Relaxed structures from a DFT study of Ta on Mo's site beside an adatom of H in free-standing monolayer 2H-MoTe2

They can include metastable forms and reference structures, such as a clean host or a free molecule. Learned potentials proposed many of the starting structures, and made any amorphous part.

A slab (HMo35TaTe72), relaxed in HSE06:
109
Lattice="21.0747 0 0 -10.5374 18.2512 0 0 0 20" pbc="T T F"
Te 0.003 14.193 8.15
Te 3.51 2.022 8.191
Te 7.027 2.027 8.162
Te 10.541 2.027 8.153
Te 14.055 2.028 8.161
Te 17.573 2.022 8.193
Te 0.003 2.068 8.185
Te -1.758 5.075 8.17
Te 1.765 5.074 8.171
Te 5.273 5.065 8.16
Te 8.785 5.068 8.152
Te 12.297 5.068 8.152
Te 15.809 5.065 8.161
Te -3.51 8.112 8.152
Te 0.004 8.109 8.157
Te 3.517 8.112 8.151
Te 7.029 8.109 8.153
Te 10.541 8.109 8.151
Te 14.053 8.109 8.153
Te -5.263 11.149 8.151
Te 5.271 11.149 8.15
Te -1.753 11.152 8.15
Te 1.76 11.152 8.151
Te 8.787 11.152 8.161
Te 12.295 11.152 8.162
Te -7.018 14.185 8.17
Te -3.51 14.194 8.158
Te 3.517 14.194 8.157
Te 7.025 14.185 8.17
Te 10.541 14.2 8.191
Te -8.742 17.214 8.187
Te -5.256 17.236 8.17
Te -1.75 17.235 8.151
Te 1.757 17.235 8.152
Te 5.263 17.236 8.17
Te 8.748 17.214 8.185
Mo 8.788 3.042 9.941
Mo 12.295 3.041 9.941
Mo -3.517 6.096 9.948
Mo 3.525 6.097 9.948
Mo 7.032 6.082 9.941
Mo 10.54 6.082 9.939
Mo 14.051 6.083 9.941
Mo -5.264 9.125 9.939
Mo -1.754 9.127 9.94
Mo 1.761 9.126 9.94
Mo 5.27 9.125 9.939
Mo 8.786 9.12 9.941
Mo 12.296 9.119 9.941
Mo 7.019 12.15 9.948
Mo -7.011 12.151 9.948
Mo -3.507 12.162 9.94
Mo 0.003 12.166 9.937
Mo 3.515 12.162 9.94
Mo -1.748 15.207 9.94
Mo 1.756 15.206 9.94
Mo -3.492 18.247 9.948
Mo 0.003 18.247 9.939
Mo 3.5 18.249 9.948
Ta 0.001 -0.001 10.021
Mo 5.277 3.043 9.957
Mo 15.803 3.043 9.958
Mo -1.767 3.074 9.98
Mo 1.776 3.072 9.98
Mo 0.003 6.093 9.954
Mo 10.54 12.159 9.957
Mo -8.757 15.175 9.979
Mo -5.257 15.202 9.954
Mo 5.262 15.202 9.954
Mo 8.764 15.177 9.979
Mo -6.984 18.247 9.98
Mo 6.991 18.245 9.98
Te 7.041 2.028 11.734
Te 10.541 2.026 11.727
Te 14.04 2.028 11.735
Te 1.777 5.112 11.749
Te 5.281 5.078 11.735
Te 8.788 5.069 11.728
Te 12.294 5.069 11.727
Te 15.801 5.078 11.736
Te -3.512 8.122 11.732
Te 0.004 8.125 11.732
Te 3.519 8.122 11.732
Te 7.028 8.109 11.726
Te 10.541 8.106 11.728
Te 14.053 8.11 11.727
Te -5.255 11.143 11.733
Te 5.263 11.142 11.732
Te 8.78 11.138 11.735
Te 12.302 11.139 11.734
Te -1.75 11.153 11.727
Te 1.757 11.153 11.726
Te -3.496 14.186 11.731
Te 0.004 14.19 11.727
Te 3.503 14.186 11.732
Te 6.999 14.156 11.749
Te -1.74 17.231 11.733
Te 1.747 17.231 11.732
Te 3.535 2.037 11.757
Te 17.547 2.036 11.756
Te 0.004 2.189 11.799
Te -1.77 5.112 11.75
Te -6.992 14.157 11.75
Te 10.541 14.171 11.756
Te -8.641 17.156 11.796
Te -5.219 17.228 11.75
Te 5.225 17.228 11.751
Te 8.644 17.153 11.798
H 21.065 0.012 11.85

A slab (HMo35TaTe72), relaxed in HSE06:
109
Lattice="21.0747 0 0 -10.5374 18.2512 0 0 0 20" pbc="T T F"
Te 3.504 2.023 8.189
Te 7.021 2.028 8.16
Te 10.535 2.027 8.153
Te 14.05 2.028 8.161
Te 17.567 2.023 8.192
Te -0.003 2.068 8.186
Te -1.764 5.076 8.169
Te 1.759 5.076 8.169
Te 5.267 5.066 8.161
Te 8.779 5.069 8.151
Te 12.291 5.069 8.152
Te 15.803 5.066 8.162
Te -3.516 8.113 8.151
Te -0.002 8.11 8.158
Te 3.511 8.113 8.15
Te 7.023 8.11 8.153
Te 10.535 8.11 8.152
Te 14.047 8.11 8.153
Te -5.269 11.15 8.152
Te -1.758 11.153 8.15
Te 1.754 11.153 8.151
Te 5.265 11.15 8.152
Te 8.782 11.153 8.161
Te 12.289 11.153 8.162
Te -7.024 14.185 8.17
Te -3.515 14.194 8.158
Te -0.002 14.194 8.151
Te 3.511 14.195 8.158
Te 7.02 14.186 8.171
Te 10.535 14.202 8.193
Te -8.748 17.214 8.185
Te -5.262 17.237 8.17
Te -1.756 17.235 8.151
Te 1.751 17.236 8.151
Te 5.258 17.237 8.172
Te 8.742 17.214 8.185
Mo 14.03 -0.001 9.948
Mo 8.781 3.043 9.941
Mo 12.289 3.043 9.941
Mo -3.522 6.098 9.948
Mo 3.518 6.098 9.947
Mo 7.026 6.084 9.941
Mo 10.535 6.082 9.939
Mo 14.044 6.084 9.941
Mo -5.27 9.125 9.94
Mo -1.76 9.128 9.94
Mo 1.756 9.128 9.94
Mo 5.265 9.125 9.939
Mo 8.779 9.121 9.941
Mo 12.291 9.121 9.942
Mo -3.512 12.163 9.94
Mo -0.002 12.166 9.938
Mo 3.508 12.164 9.941
Mo 7.014 12.152 9.949
Mo 14.056 12.152 9.948
Mo -1.755 15.208 9.94
Mo 1.751 15.208 9.941
Mo -3.497 18.249 9.947
Mo -0.003 18.248 9.939
Mo 5.272 3.043 9.956
Mo 15.798 3.043 9.957
Mo -1.774 3.076 9.979
Mo 1.771 3.074 9.978
Mo -0.003 6.093 9.953
Mo 10.535 12.159 9.958
Mo -8.761 15.177 9.98
Mo -5.262 15.202 9.954
Mo 5.257 15.202 9.955
Mo 8.757 15.178 9.981
Mo -6.991 18.248 9.979
Mo 6.987 18.247 9.981
Ta 10.533 18.247 10.02
Te 7.035 2.029 11.734
Te 10.535 2.027 11.726
Te 14.034 2.029 11.736
Te 1.771 5.112 11.749
Te 5.275 5.078 11.734
Te 8.782 5.07 11.728
Te 12.288 5.07 11.728
Te 15.795 5.079 11.735
Te -3.518 8.123 11.732
Te -0.002 8.125 11.732
Te 3.513 8.123 11.732
Te 7.023 8.11 11.727
Te 10.535 8.106 11.728
Te 14.048 8.11 11.728
Te -5.261 11.143 11.732
Te 5.257 11.143 11.732
Te 8.775 11.139 11.736
Te 12.296 11.139 11.736
Te -1.756 11.154 11.728
Te 1.751 11.154 11.727
Te -3.502 14.187 11.732
Te -0.002 14.191 11.727
Te 3.497 14.187 11.733
Te -5.225 17.229 11.749
Te -1.746 17.232 11.732
Te 1.741 17.232 11.733
Te 3.529 2.038 11.755
Te 17.542 2.039 11.756
Te -0.001 2.184 11.794
Te -1.775 5.113 11.75
Te -6.997 14.157 11.751
Te 6.993 14.156 11.751
Te 10.536 14.172 11.757
Te -8.644 17.157 11.797
Te 5.219 17.229 11.75
Te 8.634 17.152 11.802
H 10.508 18.222 11.85

A slab (HMo35TaTe72, charge -1, net moment 1 μB), relaxed in HSE06:
109
Lattice="21.0747 0 0 -10.5374 18.2512 0 0 0 20" pbc="T T F"
Te 3.504 2.024 7.619
Te 7.022 2.022 7.609
Te 10.538 2.023 7.604
Te 14.053 2.022 7.609
Te 17.571 2.024 7.619
Te 0 2.068 7.591
Te -1.756 5.082 7.607
Te 1.757 5.082 7.607
Te 5.261 5.068 7.602
Te 8.777 5.066 7.595
Te 12.298 5.066 7.595
Te 15.814 5.068 7.602
Te -3.506 8.12 7.605
Te 0 8.12 7.61
Te 3.506 8.12 7.605
Te 7.008 8.105 7.591
Te 10.538 8.113 7.591
Te 14.067 8.105 7.591
Te 8.747 11.141 7.567
Te 12.328 11.141 7.568
Te -5.26 11.161 7.613
Te -1.754 11.16 7.615
Te 1.754 11.16 7.615
Te 5.26 11.161 7.613
Te -7.029 14.2 7.64
Te -3.514 14.198 7.627
Te 0 14.196 7.618
Te 3.514 14.198 7.626
Te 7.029 14.2 7.64
Te -8.745 17.197 7.626
Te -5.255 17.231 7.615
Te -1.752 17.232 7.612
Te 1.753 17.233 7.612
Te 5.255 17.231 7.614
Te 8.745 17.197 7.626
Te 10.537 14.199 7.661
Mo 10.537 12.1 9.316
Ta 0 0.011 9.422
Mo 3.558 0.002 9.406
Mo 10.537 -0.001 9.397
Mo 17.517 0.002 9.406
Mo 5.27 3.047 9.392
Mo 8.783 3.042 9.387
Mo 12.292 3.042 9.387
Mo 15.805 3.047 9.392
Mo -1.764 3.073 9.4
Mo 1.764 3.073 9.4
Mo -3.513 6.097 9.391
Mo 0 6.098 9.396
Mo 3.514 6.097 9.391
Mo 7.022 6.083 9.382
Mo 10.537 6.081 9.374
Mo 14.054 6.084 9.382
Mo -5.265 9.126 9.39
Mo -1.754 9.133 9.398
Mo 1.755 9.133 9.398
Mo 5.265 9.126 9.39
Mo 8.764 9.12 9.368
Mo 12.311 9.12 9.368
Mo -7.01 12.17 9.406
Mo -3.506 12.165 9.406
Mo 0 12.17 9.405
Mo 3.507 12.166 9.406
Mo 7.01 12.17 9.405
Mo -5.265 15.212 9.418
Mo -1.75 15.211 9.406
Mo 1.751 15.21 9.406
Mo 5.264 15.212 9.418
Mo -3.5 18.245 9.401
Mo 3.5 18.245 9.401
Mo 8.768 15.178 9.459
Mo 12.308 15.178 9.459
Te 10.537 8.117 11.147
Te 3.513 2.039 11.179
Te 7.028 2.034 11.176
Te 10.538 2.034 11.176
Te 14.047 2.034 11.176
Te 17.562 2.039 11.179
Te 0 2.09 11.223
Te -1.761 5.089 11.184
Te 1.761 5.089 11.184
Te 5.27 5.075 11.175
Te 8.783 5.075 11.166
Te 12.292 5.075 11.166
Te 15.805 5.075 11.175
Te -3.514 8.116 11.181
Te 0 8.118 11.185
Te 3.514 8.116 11.181
Te 7.027 8.11 11.169
Te 14.048 8.11 11.169
Te -5.264 11.144 11.189
Te 5.264 11.144 11.188
Te 8.791 11.146 11.158
Te 12.284 11.146 11.157
Te -1.753 11.152 11.192
Te 1.754 11.152 11.192
Te -6.999 14.171 11.217
Te -3.503 14.194 11.194
Te 0 14.195 11.194
Te 3.503 14.194 11.194
Te 7 14.171 11.217
Te -8.722 17.241 11.225
Te -5.247 17.244 11.202
Te -1.749 17.24 11.19
Te 1.749 17.24 11.19
Te 5.247 17.244 11.202
Te 8.722 17.241 11.225
Te 10.537 14.282 11.342
H 10.539 15.642 12.433

A slab (HMo35TaTe72, charge -1, net moment 1 μB), relaxed in HSE06:
109
Lattice="21.0747 0 0 -10.5374 18.2512 0 0 0 20" pbc="T T F"
Te 3.506 2.023 8.199
Te 7.023 2.031 8.163
Te 10.537 2.028 8.156
Te 14.051 2.03 8.163
Te 17.568 2.024 8.195
Te 0 2.068 8.191
Te -1.761 5.08 8.172
Te 1.761 5.079 8.174
Te 5.27 5.067 8.164
Te 8.781 5.071 8.155
Te 12.293 5.07 8.155
Te 15.805 5.067 8.162
Te -3.513 8.114 8.154
Te 0.001 8.113 8.16
Te 3.514 8.114 8.156
Te 7.025 8.112 8.157
Te 10.537 8.112 8.156
Te 14.049 8.112 8.155
Te -5.267 11.15 8.156
Te -1.754 11.153 8.153
Te 1.756 11.153 8.153
Te 5.267 11.152 8.157
Te 8.784 11.156 8.166
Te 12.29 11.154 8.164
Te -7.017 14.185 8.174
Te -3.509 14.194 8.159
Te 0 14.194 8.153
Te 3.51 14.194 8.16
Te 7.019 14.187 8.175
Te 10.538 14.204 8.199
Te -8.741 17.213 8.19
Te -5.256 17.236 8.173
Te -1.752 17.237 8.155
Te 1.753 17.236 8.155
Te 5.257 17.236 8.173
Te 8.746 17.216 8.192
Mo 7.044 0.001 9.948
Mo 10.538 -0.001 9.939
Mo 14.032 0 9.948
Mo 8.784 3.044 9.942
Mo 12.291 3.044 9.941
Mo -3.521 6.098 9.947
Mo 3.521 6.097 9.949
Mo 7.028 6.086 9.942
Mo 10.537 6.084 9.939
Mo 14.047 6.085 9.941
Mo -5.267 9.125 9.939
Mo -1.757 9.129 9.94
Mo 1.757 9.13 9.941
Mo 5.267 9.127 9.941
Mo 8.781 9.124 9.943
Mo 12.294 9.123 9.942
Mo -7.017 12.151 9.949
Mo -3.507 12.164 9.941
Mo 0.001 12.167 9.938
Mo 3.508 12.164 9.942
Mo -1.751 15.208 9.941
Mo 1.751 15.208 9.941
Mo 5.278 3.047 9.958
Mo 15.797 3.047 9.956
Mo -1.772 3.08 9.978
Mo 1.77 3.079 9.98
Mo 0 6.099 9.954
Mo 7.017 12.154 9.95
Mo 10.539 12.158 9.959
Mo -8.752 15.175 9.981
Mo -5.253 15.2 9.955
Mo 5.253 15.201 9.955
Mo 8.756 15.178 9.982
Ta -10.532 18.247 10.022
Mo -6.982 18.243 9.981
Mo 6.983 18.246 9.979
Te 7.039 2.031 11.734
Te 10.538 2.028 11.724
Te 14.037 2.031 11.732
Te 17.542 2.04 11.75
Te -1.772 5.115 11.747
Te 1.771 5.115 11.748
Te 5.278 5.08 11.734
Te 8.784 5.072 11.725
Te 12.29 5.072 11.725
Te 15.797 5.08 11.732
Te -3.515 8.123 11.728
Te 0 8.128 11.731
Te 3.516 8.124 11.73
Te 7.025 8.112 11.726
Te 10.538 8.108 11.725
Te 14.05 8.111 11.724
Te -5.258 11.143 11.728
Te 5.259 11.145 11.73
Te 8.777 11.142 11.734
Te 12.298 11.14 11.735
Te -1.752 11.154 11.725
Te 1.753 11.155 11.726
Te -6.989 14.155 11.749
Te -3.495 14.186 11.731
Te 0 14.191 11.725
Te 3.496 14.187 11.732
Te 6.992 14.16 11.749
Te -5.216 17.227 11.748
Te -1.742 17.234 11.729
Te 1.744 17.234 11.729
Te 5.22 17.229 11.748
Te 3.531 2.039 11.751
Te -0.003 2.183 11.792
Te 10.538 14.174 11.753
Te -8.631 17.15 11.797
Te 8.643 17.163 11.793
H -10.498 18.222 11.847

A slab (HMo35TaTe72, charge -2), relaxed in HSE06:
109
Lattice="21.0747 0 0 -10.5374 18.2512 0 0 0 20" pbc="T T F"
Te 10.43 14.132 8.084
Te -3.479 14.196 8.149
Te 0.02 2.04 8.193
Te 10.541 2.035 8.168
Te 14.06 2.029 8.178
Te 17.585 2.005 8.212
Te 3.518 2.051 8.177
Te 7.022 2.055 8.2
Te -1.759 5.074 8.179
Te 1.759 5.065 8.206
Te 5.263 5.081 8.178
Te 8.78 5.085 8.178
Te 12.296 5.082 8.176
Te 15.808 5.073 8.17
Te -3.521 8.123 8.17
Te -0.008 8.11 8.17
Te 3.497 8.111 8.173
Te 7.002 8.109 8.178
Te 10.529 8.126 8.167
Te 14.041 8.142 8.183
Te 1.745 11.144 8.172
Te 5.239 11.138 8.163
Te 8.739 11.132 8.187
Te -5.283 11.184 8.162
Te -1.77 11.161 8.19
Te 12.261 11.199 8.21
Te 0.011 14.187 8.164
Te 3.502 14.181 8.173
Te 6.997 14.172 8.21
Te -1.737 17.231 8.192
Te 1.765 17.233 8.175
Te 5.266 17.224 8.173
Te 8.775 17.185 8.21
Te -5.213 17.265 8.18
Te -7.024 14.284 8.306
Te -8.673 17.147 8.312
Ta 0.011 0 10.036
Mo 7.065 0.022 9.974
Mo 10.562 0.012 9.958
Mo 3.686 0.107 10.009
Mo 1.785 3.047 9.999
Mo 12.295 3.046 9.956
Mo -1.747 3.075 9.983
Mo 5.245 3.084 9.983
Mo 8.803 3.063 9.962
Mo 15.809 3.051 9.964
Mo -3.522 6.096 9.958
Mo -0.012 6.101 9.969
Mo 3.521 6.106 9.971
Mo 7.014 6.089 9.965
Mo 10.537 6.104 9.958
Mo 14.058 6.096 9.955
Mo -1.759 9.119 9.958
Mo 1.742 9.121 9.961
Mo 5.24 9.128 9.963
Mo 8.761 9.102 9.964
Mo 12.265 9.136 9.962
Mo -5.26 9.154 9.957
Mo 6.967 12.12 9.97
Mo -6.999 12.155 9.975
Mo -3.529 12.191 9.966
Mo 0.008 12.171 9.959
Mo 3.499 12.151 9.961
Mo 10.439 12.198 9.984
Mo 12.019 14.975 10.014
Mo 8.785 15.117 9.996
Mo -1.729 15.168 9.965
Mo 1.754 15.196 9.959
Mo 5.226 15.206 9.97
Mo -5.089 15.281 9.989
Mo 3.518 18.245 9.96
Mo 6.989 18.211 9.985
Te 10.548 2.035 11.747
Te 14.052 2.031 11.74
Te 17.564 2.018 11.742
Te 7.042 2.061 11.744
Te 8.787 5.086 11.744
Te 12.298 5.081 11.734
Te 15.803 5.08 11.746
Te -3.522 8.125 11.744
Te 7.002 8.109 11.749
Te 14.045 8.136 11.731
Te 1.743 11.145 11.748
Te -1.764 11.157 11.731
Te 12.265 11.179 11.734
Te -6.986 14.227 11.689
Te 6.973 14.156 11.747
Te -8.509 17.022 11.72
Te -1.717 17.229 11.737
Te 1.762 17.233 11.741
Te -0.001 2.14 11.813
Te 3.534 2.074 11.822
Te -1.773 5.101 11.758
Te 1.761 5.098 11.753
Te 5.27 5.096 11.767
Te -0.011 8.12 11.755
Te 3.496 8.121 11.756
Te 10.531 8.119 11.754
Te 5.23 11.134 11.766
Te 8.728 11.117 11.758
Te -5.272 11.166 11.768
Te -3.455 14.183 11.798
Te 0.017 14.184 11.757
Te 3.491 14.178 11.753
Te 5.238 17.223 11.769
Te 8.7 17.159 11.797
Te -5.156 17.271 11.805
H -10.054 18.114 11.843
Te 10.409 14.101 11.916

A slab (HMo35TaTe72, charge -2), relaxed in HSE06:
109
Lattice="21.0747 0 0 -10.5374 18.2512 0 0 0 20" pbc="T T F"
Te 3.503 2.022 7.629
Te 7.02 2.02 7.622
Te 10.538 2.022 7.615
Te 14.057 2.021 7.619
Te 17.575 2.022 7.628
Te 0.002 2.066 7.603
Te -1.754 5.08 7.617
Te 1.757 5.08 7.618
Te 5.262 5.068 7.615
Te 8.777 5.067 7.608
Te 12.3 5.067 7.608
Te 15.816 5.068 7.613
Te -3.504 8.117 7.615
Te 0.001 8.116 7.62
Te 3.506 8.116 7.614
Te 7.011 8.107 7.603
Te 10.539 8.116 7.597
Te 14.066 8.108 7.602
Te 8.75 11.144 7.574
Te 12.327 11.146 7.576
Te -5.257 11.157 7.615
Te -1.752 11.155 7.624
Te 1.754 11.154 7.625
Te 5.259 11.156 7.615
Te -3.517 14.191 7.634
Te 0.001 14.19 7.626
Te 3.519 14.191 7.632
Te 10.539 14.209 7.639
Te -8.749 17.196 7.633
Te -5.259 17.226 7.62
Te -1.754 17.228 7.622
Te 1.756 17.228 7.621
Te 5.261 17.226 7.618
Te 8.752 17.196 7.631
Te -7.034 14.195 7.652
Te 7.037 14.194 7.651
Mo 10.536 12.122 9.301
Ta 0 0.01 9.435
Mo 3.555 -0.001 9.409
Mo 17.523 -0.001 9.407
Mo 5.267 3.046 9.403
Mo 8.783 3.041 9.397
Mo 12.294 3.041 9.396
Mo 15.81 3.046 9.401
Mo -1.761 3.074 9.41
Mo 1.764 3.074 9.411
Mo -3.51 6.095 9.401
Mo 0.001 6.096 9.406
Mo 3.513 6.096 9.402
Mo 7.022 6.083 9.394
Mo 10.538 6.083 9.384
Mo 14.056 6.084 9.392
Mo -5.259 9.125 9.397
Mo -1.752 9.128 9.408
Mo 1.754 9.127 9.408
Mo 5.261 9.125 9.397
Mo 8.769 9.125 9.374
Mo 12.309 9.124 9.374
Mo -7.006 12.15 9.405
Mo 7.009 12.147 9.403
Mo -3.505 12.157 9.413
Mo 0.001 12.164 9.413
Mo 3.507 12.158 9.412
Mo -5.26 15.213 9.423
Mo -1.75 15.203 9.413
Mo 1.753 15.203 9.412
Mo 5.261 15.212 9.42
Mo -3.503 18.241 9.408
Mo 0.001 18.246 9.405
Mo 3.506 18.242 9.406
Mo 8.802 15.183 9.466
Mo 12.277 15.181 9.468
Te 3.509 2.029 11.188
Te 7.026 2.029 11.183
Te 10.539 2.031 11.183
Te 14.052 2.029 11.182
Te 17.568 2.029 11.186
Te 0.001 2.088 11.233
Te -1.76 5.087 11.194
Te 1.762 5.087 11.195
Te 5.27 5.074 11.185
Te 8.785 5.076 11.175
Te 12.293 5.076 11.174
Te 15.807 5.073 11.183
Te -3.513 8.115 11.189
Te 0.001 8.115 11.195
Te 3.516 8.115 11.19
Te 7.032 8.118 11.174
Te 10.539 8.124 11.154
Te 14.045 8.118 11.175
Te -5.267 11.142 11.195
Te -1.753 11.149 11.2
Te 1.755 11.149 11.2
Te 5.27 11.142 11.195
Te 8.812 11.166 11.156
Te 12.263 11.167 11.155
Te -7.01 14.168 11.207
Te -3.507 14.188 11.2
Te 0.002 14.191 11.199
Te 3.51 14.188 11.199
Te 7.012 14.167 11.203
Te -8.736 17.228 11.245
Te -5.255 17.239 11.208
Te -1.751 17.234 11.195
Te 1.754 17.234 11.193
Te 5.257 17.239 11.206
Te 8.738 17.229 11.245
Te 10.538 14.285 11.37
H 10.539 15.794 12.426

A slab (HMo35TaTe72, charge +2), relaxed in r2SCAN+rVV10:
109
Lattice="21.2375 0 0 -10.6187 18.3922 0 0 0 20" pbc="T T F"
Te 10.62 2.043 8.145
Te 8.846 5.107 8.147
Te 12.386 5.11 8.146
Te -3.545 8.178 8.144
Te 3.537 8.173 8.148
Te 7.079 8.175 8.144
Te 10.619 8.17 8.145
Te 14.153 8.17 8.145
Te -5.308 11.233 8.143
Te -1.774 11.237 8.145
Te 1.768 11.242 8.142
Te 5.308 11.235 8.146
Te 0.001 14.302 8.143
Te 3.535 14.302 8.148
Te -1.772 17.369 8.148
Te 1.765 17.371 8.147
Te 3.527 2.037 8.188
Te 7.075 2.047 8.155
Te 14.154 2.044 8.154
Te 17.699 2.043 8.184
Te 0 2.078 8.195
Te -1.78 5.114 8.167
Te 1.773 5.121 8.155
Te 5.31 5.104 8.155
Te 15.926 5.102 8.158
Te 0 8.17 8.155
Te 8.847 11.235 8.152
Te 12.382 11.24 8.156
Te -7.08 14.294 8.166
Te -3.543 14.306 8.154
Te 7.078 14.3 8.171
Te 10.619 14.308 8.182
Te -8.819 17.355 8.195
Te -5.297 17.367 8.154
Te 5.304 17.372 8.172
Te 8.818 17.354 8.184
Mo 10.612 0 9.945
Mo 8.855 3.061 9.947
Mo 12.384 3.071 9.947
Mo 7.079 6.137 9.946
Mo 10.614 6.128 9.944
Mo 14.155 6.13 9.947
Mo -1.774 9.194 9.945
Mo 1.77 9.205 9.945
Mo 5.306 9.191 9.944
Mo 8.851 9.189 9.946
Mo 12.387 9.193 9.946
Mo 15.922 9.193 9.944
Mo -3.543 12.258 9.945
Mo -0.004 12.258 9.942
Mo 3.537 12.257 9.945
Mo -1.762 15.323 9.945
Mo 1.765 15.327 9.946
Mo 7.084 0.002 9.953
Mo 14.142 0.002 9.955
Mo 17.673 0.004 9.99
Mo 1.784 3.119 9.986
Mo 5.308 3.065 9.963
Mo 15.914 3.06 9.965
Mo 19.444 3.093 9.988
Mo 0.001 6.131 9.96
Mo 3.544 6.134 9.953
Mo -3.551 6.15 9.954
Mo -7.067 12.241 9.953
Mo 7.074 12.246 9.953
Mo 10.607 12.252 9.963
Mo -5.308 15.328 9.959
Mo 5.29 15.316 9.96
Mo 8.841 15.304 9.989
Mo 12.401 15.293 9.987
Mo -7.025 18.378 9.986
Ta 10.605 18.385 10.038
Te 10.619 2.042 11.746
Te 8.848 5.109 11.743
Te 12.383 5.113 11.746
Te 0 8.187 11.746
Te 3.539 8.183 11.746
Te 7.079 8.176 11.745
Te 10.619 8.168 11.744
Te 14.153 8.172 11.745
Te -1.771 11.239 11.742
Te 1.765 11.243 11.745
Te 5.3 11.228 11.747
Te 12.389 11.227 11.749
Te -3.529 14.298 11.745
Te 0.001 14.299 11.745
Te -1.763 17.366 11.746
Te 1.754 17.367 11.748
Te 7.09 2.047 11.751
Te 14.138 2.045 11.756
Te 3.553 2.051 11.772
Te 17.674 2.058 11.781
Te 0.001 2.204 11.811
Te 5.319 5.117 11.751
Te 15.917 5.116 11.751
Te -1.792 5.153 11.767
Te 1.786 5.16 11.777
Te -3.547 8.189 11.751
Te -5.301 11.226 11.75
Te 8.84 11.221 11.754
Te -7.053 14.264 11.765
Te 3.521 14.294 11.752
Te 7.049 14.268 11.762
Te 10.62 14.277 11.779
Te -8.711 17.292 11.81
Te 8.705 17.287 11.824
Te -5.258 17.358 11.777
Te 5.263 17.362 11.763
H 10.59 18.38 11.858

A slab (HMo35TaTe72, charge +2), relaxed in rev-vdW-DF2:
109
Lattice="21.2289 0 0 -10.6145 18.3848 0 0 0 20" pbc="T T F"
Te 0.002 2.107 7.437
Te -8.789 17.333 7.434
Te 3.545 2.047 7.485
Te 7.084 2.048 7.486
Te 10.61 2.046 7.488
Te 14.153 2.042 7.516
Te 17.677 2.064 7.485
Te -1.781 5.12 7.5
Te 1.78 5.113 7.504
Te 5.315 5.111 7.485
Te 8.851 5.111 7.482
Te 12.381 5.108 7.488
Te 15.909 5.118 7.487
Te -3.538 8.176 7.489
Te 0 8.177 7.484
Te 3.541 8.178 7.483
Te 7.077 8.166 7.489
Te 10.613 8.168 7.487
Te 14.154 8.172 7.486
Te -5.303 11.232 7.488
Te -1.763 11.239 7.486
Te 1.77 11.234 7.487
Te 5.303 11.225 7.484
Te 8.845 11.236 7.515
Te 12.388 11.218 7.486
Te -7.073 14.283 7.502
Te -3.533 14.296 7.483
Te 0 14.301 7.486
Te 3.55 14.306 7.521
Te 7.062 14.271 7.467
Te 10.626 14.275 7.484
Te -5.297 17.37 7.504
Te -1.762 17.362 7.483
Te 1.76 17.365 7.486
Te 5.276 17.364 7.466
Te 8.826 17.353 7.61
Mo 3.525 0.015 9.307
Mo 7.099 0.008 9.301
Mo 10.614 0.003 9.303
Ta 0.179 0.1 9.308
Mo 17.531 0.065 9.326
Mo 1.777 3.046 9.307
Mo 5.309 3.065 9.302
Mo 8.843 3.076 9.301
Mo 12.371 3.068 9.306
Mo 15.937 3.09 9.313
Mo 19.454 3.068 9.312
Mo -0.004 6.141 9.303
Mo 3.556 6.145 9.302
Mo 7.084 6.119 9.301
Mo 10.614 6.129 9.302
Mo 14.145 6.136 9.304
Mo 17.672 6.135 9.306
Mo -5.306 9.193 9.303
Mo -1.767 9.198 9.301
Mo 1.769 9.189 9.301
Mo 5.309 9.191 9.303
Mo 8.844 9.179 9.305
Mo 12.385 9.181 9.304
Mo 3.542 12.237 9.306
Mo 14.15 12.235 9.305
Mo -3.533 12.255 9.301
Mo 0.005 12.26 9.301
Mo 7.045 12.259 9.313
Mo 10.646 12.256 9.313
Mo 8.825 15.151 9.325
Mo -5.296 15.311 9.303
Mo -1.771 15.322 9.301
Mo 1.753 15.333 9.306
Mo 5.355 15.349 9.313
Mo 12.38 15.317 9.311
Mo 3.528 18.357 9.313
Te 8.824 17.351 10.866
Te 3.551 2.05 11.125
Te 7.085 2.048 11.117
Te 10.606 2.046 11.118
Te 14.144 2.047 11.106
Te 17.674 2.086 11.147
Te -1.779 5.128 11.113
Te 1.783 5.119 11.103
Te 5.315 5.111 11.117
Te 8.85 5.11 11.121
Te 12.379 5.11 11.12
Te 15.907 5.129 11.128
Te -3.537 8.18 11.117
Te 0 8.179 11.12
Te 3.539 8.177 11.12
Te 7.075 8.162 11.117
Te 10.614 8.165 11.12
Te 14.156 8.173 11.12
Te -5.299 11.232 11.118
Te -1.764 11.239 11.116
Te 1.766 11.232 11.118
Te 5.296 11.217 11.13
Te 8.845 11.226 11.105
Te 12.396 11.211 11.128
Te -7.065 14.28 11.11
Te -3.531 14.295 11.12
Te -0.004 14.298 11.119
Te 3.541 14.301 11.096
Te 10.645 14.262 11.147
Te -5.291 17.369 11.103
Te -1.764 17.362 11.12
Te 1.748 17.363 11.129
Te 0.008 2.119 11.181
Te 7.045 14.254 11.165
Te -8.775 17.333 11.184
Te 5.252 17.357 11.168
H 8.725 17.297 12.566
